Relaxed structures: amorphous Al0.5Si0.5O0.7N0.7 on 4H-SiC

The learned potential PET-MAD made the insulator by melting and quenching. DFT then relaxed each cell, the stacks only partly.

A periodic stack with two interfaces, and hydrogen caps where the channel is cut (Al26C120H24N42O40Si146), relaxed in r2SCAN:
398
Lattice="9.2284 5.328 0 -9.2284 5.328 0 0 0 44.7444" pbc="T T T"
Si -6.169 5.344 0.003
Si 1.478 7.998 0.046
Si 4.572 7.985 0.033
Si -4.566 7.942 0.105
C -3.086 1.784 0.62
C 0.034 1.798 0.622
C -7.692 4.445 0.633
C -4.629 4.438 0.62
C -1.525 4.411 0.607
C 1.561 4.448 0.592
C 4.66 4.433 0.594
C -3.051 7.049 0.629
C 3.04 7.091 0.632
C -1.509 9.772 0.596
C -6.131 7.108 0.663
C -0.045 7.105 0.651
Si -3.078 1.777 2.512
Si 0.009 1.783 2.505
Si -7.694 4.442 2.518
Si -4.618 4.442 2.509
Si -1.537 4.433 2.502
Si 1.542 4.438 2.497
Si 4.625 4.442 2.508
Si -6.151 7.102 2.529
Si -3.066 7.087 2.516
Si -0.015 7.105 2.52
Si 3.065 7.098 2.519
Si -1.528 9.766 2.502
C -1.538 0.888 3.142
C 1.538 0.888 3.142
C -6.152 3.552 3.142
C -3.076 3.552 3.142
C 0 3.552 3.142
C 3.076 3.552 3.142
C 6.152 3.552 3.142
C -4.614 6.216 3.142
C -1.538 6.216 3.142
C 1.538 6.216 3.142
C 4.614 6.216 3.142
C 0 8.88 3.142
Si -1.538 0.888 5.036
Si 1.538 0.888 5.036
Si -6.152 3.552 5.036
Si -3.076 3.552 5.036
Si 0 3.552 5.036
Si 3.076 3.552 5.036
Si 6.152 3.552 5.036
Si -4.614 6.216 5.036
Si -1.538 6.216 5.036
Si 1.538 6.216 5.036
Si 4.614 6.216 5.036
Si 0 8.88 5.036
C -3.076 1.776 5.666
C 0 1.776 5.666
C 3.076 1.776 5.666
C -7.69 4.44 5.666
C -4.614 4.44 5.666
C -1.538 4.44 5.666
C 1.538 4.44 5.666
C 4.614 4.44 5.666
C 7.69 4.44 5.666
C -3.076 7.104 5.666
C 0 7.104 5.666
C 3.076 7.104 5.666
Si -3.076 1.776 7.554
Si 0 1.776 7.554
Si 3.076 1.776 7.554
Si -7.69 4.44 7.554
Si -4.614 4.44 7.554
Si -1.538 4.44 7.554
Si 1.538 4.44 7.554
Si 4.614 4.44 7.554
Si 7.69 4.44 7.554
Si -3.076 7.104 7.554
Si 0 7.104 7.554
Si 3.076 7.104 7.554
C 0 0 8.178
C -4.614 2.664 8.178
C -1.538 2.664 8.178
C 1.538 2.664 8.178
C 4.614 2.664 8.178
C -6.152 5.328 8.178
C -3.076 5.328 8.178
C 0 5.328 8.178
C 3.076 5.328 8.178
C 6.152 5.328 8.178
C -1.538 7.992 8.178
C 1.538 7.992 8.178
Si 0 0 10.071
Si -4.614 2.664 10.071
Si -1.538 2.664 10.071
Si 1.538 2.664 10.071
Si 4.614 2.664 10.071
Si -6.152 5.328 10.071
Si -3.076 5.328 10.071
Si 0 5.328 10.071
Si 3.076 5.328 10.071
Si 6.152 5.328 10.071
Si -1.538 7.992 10.071
Si 1.538 7.992 10.071
C -3.076 1.776 10.702
C 0 1.776 10.702
C 3.076 1.776 10.702
C -7.69 4.44 10.702
C -4.614 4.44 10.702
C -1.538 4.44 10.702
C 1.538 4.44 10.702
C 4.614 4.44 10.702
C 7.69 4.44 10.702
C -3.076 7.104 10.702
C 0 7.104 10.702
C 3.076 7.104 10.702
H -3.076 1.776 11.772
H 0 1.776 11.772
H 3.076 1.776 11.772
H -7.69 4.44 11.772
H -4.614 4.44 11.772
H -1.538 4.44 11.772
H 1.538 4.44 11.772
H 4.614 4.44 11.772
H 7.69 4.44 11.772
H -3.076 7.104 11.772
H 0 7.104 11.772
H 3.076 7.104 11.772
H -3.076 1.776 15.632
H 0 1.776 15.632
H 3.076 1.776 15.632
H -7.69 4.44 15.632
H -4.614 4.44 15.632
H -1.538 4.44 15.632
H 1.538 4.44 15.632
H 4.614 4.44 15.632
H 7.69 4.44 15.632
H -3.076 7.104 15.632
H 0 7.104 15.632
H 3.076 7.104 15.632
C -3.076 1.776 16.702
C 0 1.776 16.702
C 3.076 1.776 16.702
C -7.69 4.44 16.702
C -4.614 4.44 16.702
C -1.538 4.44 16.702
C 1.538 4.44 16.702
C 4.614 4.44 16.702
C 7.69 4.44 16.702
C -3.076 7.104 16.702
C 0 7.104 16.702
C 3.076 7.104 16.702
Si 0 0 17.333
Si -4.614 2.664 17.333
Si -1.538 2.664 17.333
Si 1.538 2.664 17.333
Si 4.614 2.664 17.333
Si -6.152 5.328 17.333
Si -3.076 5.328 17.333
Si 0 5.328 17.333
Si 3.076 5.328 17.333
Si 6.152 5.328 17.333
Si -1.538 7.992 17.333
Si 1.538 7.992 17.333
C 0 0 19.227
C -4.614 2.664 19.227
C -1.538 2.664 19.227
C 1.538 2.664 19.227
C 4.614 2.664 19.227
C -6.152 5.328 19.227
C -3.076 5.328 19.227
C 0 5.328 19.227
C 3.076 5.328 19.227
C 6.152 5.328 19.227
C -1.538 7.992 19.227
C 1.538 7.992 19.227
Si -3.076 1.776 19.85
Si 0 1.776 19.85
Si 3.076 1.776 19.85
Si -7.69 4.44 19.85
Si -4.614 4.44 19.85
Si -1.538 4.44 19.85
Si 1.538 4.44 19.85
Si 4.614 4.44 19.85
Si 7.69 4.44 19.85
Si -3.076 7.104 19.85
Si 0 7.104 19.85
Si 3.076 7.104 19.85
C -3.076 1.776 21.738
C 0 1.776 21.738
C 3.076 1.776 21.738
C -7.69 4.44 21.738
C -4.614 4.44 21.738
C -1.538 4.44 21.738
C 1.538 4.44 21.738
C 4.614 4.44 21.738
C 7.69 4.44 21.738
C -3.076 7.104 21.738
C 0 7.104 21.738
C 3.076 7.104 21.738
Si -1.538 0.888 22.369
Si 1.538 0.888 22.369
Si -6.152 3.552 22.369
Si -3.076 3.552 22.369
Si 0 3.552 22.369
Si 3.076 3.552 22.369
Si 6.152 3.552 22.369
Si -4.614 6.216 22.369
Si -1.538 6.216 22.369
Si 1.538 6.216 22.369
Si 4.614 6.216 22.369
Si 0 8.88 22.369
C -1.538 0.888 24.262
C 1.538 0.888 24.262
C -6.152 3.552 24.262
C -3.076 3.552 24.262
C 0 3.552 24.262
C 3.076 3.552 24.262
C 6.152 3.552 24.262
C -4.614 6.216 24.262
C -1.538 6.216 24.262
C 1.538 6.216 24.262
C 4.614 6.216 24.262
C 0 8.88 24.262
Si -0.004 1.781 24.894
Si 3.081 1.779 24.884
Si -4.605 4.438 24.882
Si -1.525 4.437 24.922
Si 1.524 4.438 24.934
Si 4.604 4.44 24.886
Si 7.683 4.445 24.888
Si -3.075 7.113 24.89
Si 0.003 7.107 24.92
Si 3.079 7.098 24.88
Si 6.152 7.096 24.861
Si 1.53 9.759 24.864
C 6.145 7.085 26.729
C 1.522 9.753 26.721
C -0.017 1.779 26.772
C -4.587 4.436 26.789
C -1.519 4.429 26.842
C 4.571 4.441 26.773
C 7.657 4.463 26.776
C -6.134 7.099 26.777
C -3.069 7.138 26.777
C 0.009 7.126 26.839
C 3.091 7.094 26.76
C 1.5 4.433 26.861
Si -6.163 5.298 27.281
Si 4.637 7.969 27.318
Si -1.563 2.626 27.394
Si 4.619 2.683 27.37
Si 6.098 5.32 27.395
Si 9.207 5.323 27.376
Si -3.032 5.363 27.421
Si -1.531 8.045 27.42
Si 1.584 8.002 27.406
Si 1.53 2.623 27.457
Si 3.022 5.33 27.463
Si -0.012 5.364 27.567
O -6.289 5.14 28.919
O 1.598 2.307 29.037
O -1.841 2.407 29.031
O -9.162 5.309 28.981
O 1.917 7.935 29.043
O -1.54 8.262 29.04
O -4.469 2.602 29.058
O 4.674 2.887 29.095
N 5.788 5.433 29.137
N -2.881 5.607 29.077
N 2.995 5.293 29.199
N -0.017 5.601 29.314
Si 4.393 4.507 29.727
Al -7.737 6.011 29.689
Si 6.095 7.019 29.724
Al -5.878 3.557 29.939
Si -1.544 5.593 30.095
Al 1.622 6.327 30.166
Al -4.07 6.475 30.264
Si -1.347 8.368 30.636
N -4.65 4.728 30.827
O 0.155 7.95 31.082
N -2.272 6.942 31.208
O -1.494 4.426 31.332
O 7.434 4.396 31.349
N -7.468 5.357 31.335
O 2.949 7.647 31.257
O 4.34 4.352 31.351
O 6.244 7.039 31.36
N -5.273 7.023 31.622
O 0.706 2.817 31.781
Si -5.876 5.435 31.94
N 1.151 5.584 32.083
Si 0.006 4.2 32.178
Al -3.513 4.333 32.255
Al 7.046 5.745 32.311
Si 4.247 3.104 32.431
Al 1.03 1.251 32.486
Al 0.438 7.292 32.658
Si 3.201 7.951 32.862
N -5.26 4.097 33.105
Si -2.556 6.982 33.053
O -0.623 0.949 33.163
N -3.551 8.358 33.303
Al 2.422 5.232 33.538
O 1.667 8.272 33.521
O 3.038 3.513 33.588
N -3.239 5.539 33.609
N 3.764 6.558 33.649
O -0.534 4.157 33.686
N -0.983 7.179 33.832
N -7.067 6.105 33.874
O 6.682 5.417 34.135
Al -4.83 5.267 34.603
Al -7.499 4.446 34.679
Si 8.224 5.735 34.703
Al 5.745 3.985 34.85
Al 2.658 2.155 34.919
Al -0.358 5.42 34.892
O 1.462 5.428 35.004
Si 4.399 6.565 35.246
N -0.139 9.682 35.191
Si -0.959 8.109 35.401
O -4.953 6.998 35.544
N 4.516 4.963 35.745
N -3.841 2.563 35.821
N -6.023 4.419 35.753
O -0.994 1.536 35.896
N -2.565 8.208 36
O 1.489 2.357 36.237
N -0.147 6.93 36.276
O 3.114 7.133 36.314
N -0.869 4.386 36.431
Al -2.131 2.955 36.455
Si -5.28 3.252 36.644
Al 1.548 6.438 36.694
Si -3.826 7.257 36.818
Al 0.727 3.738 37.05
Al 0.405 1.161 37.345
Al 3.805 4.421 37.288
Al -1.406 6.002 37.338
N -3.239 5.774 37.386
O 2.045 4.838 37.468
N 4.54 2.871 37.96
O -7.614 5.499 38.124
O -1.099 0.715 38.281
O -2.379 3.178 38.284
N -5.083 3.422 38.282
N 0.406 2.739 38.609
Al -3.613 4.473 38.604
O 1.546 6.999 38.596
O -1.088 6.881 38.783
O 4.122 5.088 38.932
O 6.63 4.106 39.251
Al -1.332 2.365 39.422
Si 5.067 3.728 39.365
Si 0.174 7.558 39.478
Si -7.755 4.992 39.642
Si 7.895 5.027 39.552
Al 2.566 5.785 39.595
N 0.045 9.319 39.715
Si 1.462 2.67 39.892
Si -5.344 3.191 39.904
O -6.628 4.093 40.36
N 1.575 1.157 40.641
N -4.02 4.19 40.558
N 1.906 4.16 40.568
N 3.566 6.988 40.616
N -1.538 1.005 40.697
O -1.28 4.174 40.768
N 0.417 6.73 40.917
N 4.828 3.301 40.981
O -2.768 6.518 40.987
Si -2.655 4.922 41.405
Al 0.29 4.912 41.387
Si -3.218 7.762 41.985
Al 3.301 3.613 42.112
Si 3.71 6.734 42.237
Si -1.434 0.96 42.395
Si 1.633 0.994 42.415
Al -4.895 4.399 42.386
Si -0.077 7.154 42.482
N -1.656 7.913 42.899
N 0.094 0.305 42.961
N 1.854 2.623 42.967
N -3.226 4.98 42.996
N 3.291 5.305 42.973
N -6.286 5.381 43.01
O -1.529 2.459 43.088
N -0.05 5.519 43.059
O 6.513 5.468 43.081
N 4.327 8.006 43.066
O -4.433 7.899 43.188
O 1.184 7.993 43.162
Si 0.038 0.03 44.716
Si -1.524 2.649 44.739
Si 1.6 2.689 44.698
Si -3.064 5.248 44.677
Si -0.003 5.325 44.736
Si 3.107 5.324 44.725
Si 6.213 5.351 44.726
Si -1.583 7.997 44.701

A periodic stack with two interfaces, and hydrogen caps where the channel is cut (Al26C120H24N42O40Si146), relaxed in r2SCAN:
398
Lattice="9.2284 5.328 0 -9.2284 5.328 0 0 0 45.4531" pbc="T T T"
Si -4.58 2.698 0.046
Si 6.212 5.272 0.025
Si -1.5 2.677 0.052
Si 0.037 5.293 0.073
Si -1.5 7.98 0.12
Si 0.011 10.611 0.123
Si 1.574 7.96 0.15
C 1.62 4.429 0.506
C 4.659 4.384 0.538
C -6.106 7.062 0.526
C 0.059 1.769 0.55
C -4.596 4.463 0.598
C -3.041 7.083 0.619
C 3.134 7.078 0.601
C 6.182 7.078 0.587
C -1.513 4.43 0.693
C 0.035 7.07 0.71
C -1.513 9.749 0.725
C 1.544 9.737 0.68
Si -6.141 7.096 2.445
Si 0.021 1.781 2.487
Si -7.685 4.439 2.545
Si -1.537 4.441 2.545
Si 1.565 4.432 2.454
Si 4.614 4.422 2.464
Si -4.615 4.454 2.497
Si -3.082 7.1 2.511
Si 3.088 7.088 2.506
Si 6.156 7.097 2.509
Si 0.003 7.095 2.563
Si -1.537 9.764 2.569
C -1.538 0.888 3.142
C 1.538 0.888 3.142
C -6.152 3.552 3.142
C -3.076 3.552 3.142
C 0 3.552 3.142
C 3.076 3.552 3.142
C 6.152 3.552 3.142
C -4.614 6.216 3.142
C -1.538 6.216 3.142
C 1.538 6.216 3.142
C 4.614 6.216 3.142
C 0 8.88 3.142
Si -1.538 0.888 5.036
Si 1.538 0.888 5.036
Si -6.152 3.552 5.036
Si -3.076 3.552 5.036
Si 0 3.552 5.036
Si 3.076 3.552 5.036
Si 6.152 3.552 5.036
Si -4.614 6.216 5.036
Si -1.538 6.216 5.036
Si 1.538 6.216 5.036
Si 4.614 6.216 5.036
Si 0 8.88 5.036
C -3.076 1.776 5.666
C 0 1.776 5.666
C 3.076 1.776 5.666
C -7.69 4.44 5.666
C -4.614 4.44 5.666
C -1.538 4.44 5.666
C 1.538 4.44 5.666
C 4.614 4.44 5.666
C 7.69 4.44 5.666
C -3.076 7.104 5.666
C 0 7.104 5.666
C 3.076 7.104 5.666
Si -3.076 1.776 7.554
Si 0 1.776 7.554
Si 3.076 1.776 7.554
Si -7.69 4.44 7.554
Si -4.614 4.44 7.554
Si -1.538 4.44 7.554
Si 1.538 4.44 7.554
Si 4.614 4.44 7.554
Si 7.69 4.44 7.554
Si -3.076 7.104 7.554
Si 0 7.104 7.554
Si 3.076 7.104 7.554
C 0 0 8.178
C -4.614 2.664 8.178
C -1.538 2.664 8.178
C 1.538 2.664 8.178
C 4.614 2.664 8.178
C -6.152 5.328 8.178
C -3.076 5.328 8.178
C 0 5.328 8.178
C 3.076 5.328 8.178
C 6.152 5.328 8.178
C -1.538 7.992 8.178
C 1.538 7.992 8.178
Si 0 0 10.071
Si -4.614 2.664 10.071
Si -1.538 2.664 10.071
Si 1.538 2.664 10.071
Si 4.614 2.664 10.071
Si -6.152 5.328 10.071
Si -3.076 5.328 10.071
Si 0 5.328 10.071
Si 3.076 5.328 10.071
Si 6.152 5.328 10.071
Si -1.538 7.992 10.071
Si 1.538 7.992 10.071
C -3.076 1.776 10.702
C 0 1.776 10.702
C 3.076 1.776 10.702
C -7.69 4.44 10.702
C -4.614 4.44 10.702
C -1.538 4.44 10.702
C 1.538 4.44 10.702
C 4.614 4.44 10.702
C 7.69 4.44 10.702
C -3.076 7.104 10.702
C 0 7.104 10.702
C 3.076 7.104 10.702
H -3.076 1.776 11.772
H 0 1.776 11.772
H 3.076 1.776 11.772
H -7.69 4.44 11.772
H -4.614 4.44 11.772
H -1.538 4.44 11.772
H 1.538 4.44 11.772
H 4.614 4.44 11.772
H 7.69 4.44 11.772
H -3.076 7.104 11.772
H 0 7.104 11.772
H 3.076 7.104 11.772
H -3.076 1.776 15.632
H 0 1.776 15.632
H 3.076 1.776 15.632
H -7.69 4.44 15.632
H -4.614 4.44 15.632
H -1.538 4.44 15.632
H 1.538 4.44 15.632
H 4.614 4.44 15.632
H 7.69 4.44 15.632
H -3.076 7.104 15.632
H 0 7.104 15.632
H 3.076 7.104 15.632
C -3.076 1.776 16.702
C 0 1.776 16.702
C 3.076 1.776 16.702
C -7.69 4.44 16.702
C -4.614 4.44 16.702
C -1.538 4.44 16.702
C 1.538 4.44 16.702
C 4.614 4.44 16.702
C 7.69 4.44 16.702
C -3.076 7.104 16.702
C 0 7.104 16.702
C 3.076 7.104 16.702
Si 0 0 17.333
Si -4.614 2.664 17.333
Si -1.538 2.664 17.333
Si 1.538 2.664 17.333
Si 4.614 2.664 17.333
Si -6.152 5.328 17.333
Si -3.076 5.328 17.333
Si 0 5.328 17.333
Si 3.076 5.328 17.333
Si 6.152 5.328 17.333
Si -1.538 7.992 17.333
Si 1.538 7.992 17.333
C 0 0 19.227
C -4.614 2.664 19.227
C -1.538 2.664 19.227
C 1.538 2.664 19.227
C 4.614 2.664 19.227
C -6.152 5.328 19.227
C -3.076 5.328 19.227
C 0 5.328 19.227
C 3.076 5.328 19.227
C 6.152 5.328 19.227
C -1.538 7.992 19.227
C 1.538 7.992 19.227
Si -3.076 1.776 19.85
Si 0 1.776 19.85
Si 3.076 1.776 19.85
Si -7.69 4.44 19.85
Si -4.614 4.44 19.85
Si -1.538 4.44 19.85
Si 1.538 4.44 19.85
Si 4.614 4.44 19.85
Si 7.69 4.44 19.85
Si -3.076 7.104 19.85
Si 0 7.104 19.85
Si 3.076 7.104 19.85
C -3.076 1.776 21.738
C 0 1.776 21.738
C 3.076 1.776 21.738
C -7.69 4.44 21.738
C -4.614 4.44 21.738
C -1.538 4.44 21.738
C 1.538 4.44 21.738
C 4.614 4.44 21.738
C 7.69 4.44 21.738
C -3.076 7.104 21.738
C 0 7.104 21.738
C 3.076 7.104 21.738
Si -1.538 0.888 22.369
Si 1.538 0.888 22.369
Si -6.152 3.552 22.369
Si -3.076 3.552 22.369
Si 0 3.552 22.369
Si 3.076 3.552 22.369
Si 6.152 3.552 22.369
Si -4.614 6.216 22.369
Si -1.538 6.216 22.369
Si 1.538 6.216 22.369
Si 4.614 6.216 22.369
Si 0 8.88 22.369
C -1.538 0.888 24.262
C 1.538 0.888 24.262
C -6.152 3.552 24.262
C -3.076 3.552 24.262
C 0 3.552 24.262
C 3.076 3.552 24.262
C 6.152 3.552 24.262
C -4.614 6.216 24.262
C -1.538 6.216 24.262
C 1.538 6.216 24.262
C 4.614 6.216 24.262
C 0 8.88 24.262
Si -0.001 1.771 24.885
Si 3.076 1.784 24.869
Si -4.609 4.438 24.91
Si -1.546 4.442 24.935
Si 4.605 4.443 24.867
Si 7.692 4.443 24.924
Si 1.517 4.451 24.881
Si -3.075 7.096 24.908
Si -0.012 7.111 24.922
Si 3.068 7.109 24.883
Si 6.146 7.104 24.882
Si 1.522 9.776 24.881
C 4.556 4.457 26.718
C -0.009 1.785 26.773
C 3.054 1.811 26.756
C -4.64 4.441 26.834
C -7.737 4.49 26.757
C 1.456 4.484 26.757
C -3.104 7.095 26.795
C 3.031 7.13 26.763
C 6.127 7.115 26.763
C -1.584 4.443 26.863
C 7.668 4.471 26.861
C -0.049 7.151 26.854
Si 1.511 2.721 27.309
Si 4.588 2.694 27.346
Si 3.004 5.326 27.343
Si -6.185 5.365 27.32
Si -1.551 2.641 27.385
Si 6.071 5.346 27.401
Si 4.594 7.969 27.379
Si 1.497 8.07 27.411
Si -0.005 0.047 27.512
Si -0.077 5.377 27.515
Si -1.617 8.019 27.465
Si -3.131 5.329 27.584
O 1.518 2.884 28.934
O -1.52 2.331 28.998
O 4.689 2.806 28.98
O -6.288 5.401 28.956
O 2.849 5.42 28.955
N 5.93 5.237 29.093
O -0.262 5.56 29.136
O 4.553 7.704 29.057
N 1.669 8.277 29.132
O -1.921 8.044 29.183
N 0.222 0.154 29.344
N -3.158 5.361 29.308
Al 2.88 7.003 29.601
Si 5.906 3.656 29.696
Si -7.485 4.546 29.774
Al -1.638 6.05 30.118
Si -0.868 1.371 30.172
Al 5.527 6.66 30.292
Si 1.543 2.673 30.481
Al -4.376 5.082 30.642
O 7.073 6.365 31.096
N 0.079 2.397 31.186
N -6.469 4.524 31.221
N 3.591 6.837 31.285
N 2.831 2.344 31.357
N 5.644 3.661 31.358
N -3.966 3.569 31.764
Si 3.642 8.543 31.925
Si 4.363 2.696 31.985
N -1.614 6.129 32.03
N -4.424 6.352 32.013
O 1.055 6.236 32.265
N -0.405 8.629 32.396
Al -6.413 5.982 32.529
Si 2.561 6.579 32.638
Al -2.218 9.04 32.635
O 0.94 0.714 32.839
Si -0.32 7.008 32.803
Si 0.091 2.249 32.995
Si -3.026 6.24 33.082
O -1.517 2.705 33.236
O 2.812 8.061 33.287
Al -3.162 3.474 33.441
O 1.096 3.484 33.37
Al 0.038 9.966 33.526
N 3.849 3.211 33.575
O 7.492 5.148 33.587
O 3.05 5.577 33.837
N -2.879 7.767 33.824
Si 2.431 3.942 34.142
O -6.093 5.458 34.182
N -3.397 5.086 34.295
Al -1.976 1.351 34.396
O -0.12 6.916 34.499
N 5.577 7.393 34.69
O -0.229 1.484 34.757
Si 5.061 2.931 34.808
Al 4.524 5.897 35.063
Si -4.845 5.53 35.275
O 0.364 9.416 35.31
N 5.497 4.425 35.55
N 2.201 4.141 35.778
N -4.913 7.185 35.907
Si -0.196 7.846 35.853
Al 0.257 0.468 36.11
Al -4.357 2.804 36.383
Al 2.034 5.838 36.412
O -1.645 8.236 36.526
N 3.691 6.565 36.578
Al 2.755 2.625 36.691
N -4.929 4.532 36.665
O 7.78 5.51 36.747
Si 6.659 4.237 36.771
N 0.686 6.93 37.032
N 1.331 1.493 37.096
N -3.189 2.059 37.717
Al 4.702 6.058 38.065
O 3.251 3.559 38.242
N 5.939 4.576 38.362
Al -5.192 5.257 38.416
Al 7.348 6.139 38.49
Si 1.194 1.254 38.754
Si 0.625 6.966 38.776
Si -3.091 3.265 38.943
N -2.012 4.579 38.866
O -4.026 6.838 38.926
N -0.188 0.308 39.185
Al 4.735 3.225 39.192
O -6.593 6.009 39.208
N -4.704 3.687 39.346
O 1.844 7.921 39.331
O 0.939 5.332 39.365
Al -2.425 6.26 39.358
N -0.938 7.371 39.356
O 0.894 2.844 39.52
Al 2.245 4.045 39.628
O 3.849 6.324 39.574
Al -0.52 4.074 39.836
O -2.073 2.158 39.858
Si 3.396 7.874 39.957
O 3.564 3.616 40.797
Si 9.006 5.339 40.855
Si -1.072 7.874 40.971
O -2.476 6.983 41.355
N -1.396 9.511 41.448
N -1.294 3.947 41.546
O -7.986 4.851 41.502
Si -1.779 2.254 41.578
O -4.527 5.587 41.706
N 3.354 8.09 41.673
N -0.397 1.341 41.845
N 0.343 7.428 41.76
O 5.993 7.037 42.004
Al 1.714 8.637 42.281
Si -3.609 6.547 42.625
Al -5.105 4.256 42.683
Al 4.38 6.784 42.675
Al 3.37 3.529 42.765
Al 1.268 0.905 42.865
Si -1.428 4.463 43.134
Si -1.453 9.687 43.178
Si -0.015 7.051 43.331
N 1.846 2.592 43.505
N 3.495 5.319 43.493
N -4.404 7.799 43.501
N -6.515 5.004 43.637
N -2.882 5.332 43.677
O 6.513 5.124 43.846
N -0.167 5.443 43.8
N -1.303 8.092 43.85
O -4.636 2.836 43.86
O -1.506 2.994 43.895
O 1.398 7.782 43.938
O -0.081 10.469 43.889
Si 1.648 2.658 45.222
Si 3.193 5.324 45.223
Si -6.199 5.263 45.322
Si -4.537 7.911 45.274
Si -3.026 5.325 45.447
